Relaxed point defects in MoAlSi (P3212)

Each is one defect in a periodic cell, named by the atoms that it adds and removes. Nearby atoms may have rearranged, and its site needn't be the most stable one. Unless it was free, the lattice is the bulk crystal's, which may come from another functional.

One interstitial H atom (Al9HMo9Si9, net moment 1.4 μB), relaxed in r2SCAN with the lattice free:
28
Lattice="2.4024 -4.1006 13.1917 -2.4024 -4.1006 -13.1917 -0.043 0 -19.7797" pbc="T T T"
Al -1.251 -4.78 -21.976
Mo -1.21 -2.075 -21.989
Si -1.202 -3.42 -19.783
Al -0.032 -6.861 -17.568
Mo -0.029 -4.077 -17.571
Si -0.032 -1.344 -17.585
Al -1.362 -4.724 -15.442
Mo -1.184 -2.076 -15.381
H -0.025 -5.296 -14.286
Si -1.248 -3.412 -13.173
Mo 1.134 -2.076 -13.191
Al -0.017 -6.861 -11.005
Mo -0.02 -4.077 -11.002
Si -0.017 -1.344 -10.988
Al -1.222 -4.779 -8.804
Si 1.153 -3.42 -8.789
Mo -1.181 -2.061 -8.781
Al 1.202 -4.78 -6.596
Si -1.196 -3.468 -6.589
Mo 1.161 -2.075 -6.584
Al -0.003 -6.867 -4.396
Mo -0.003 -4.088 -4.396
Si -0.003 -1.385 -4.396
Si 1.19 -3.468 -2.204
Al 1.216 -4.779 0.011
Mo 1.175 -2.061 -0.012
Si 1.242 -3.412 4.38
Al 1.356 -4.724 6.649
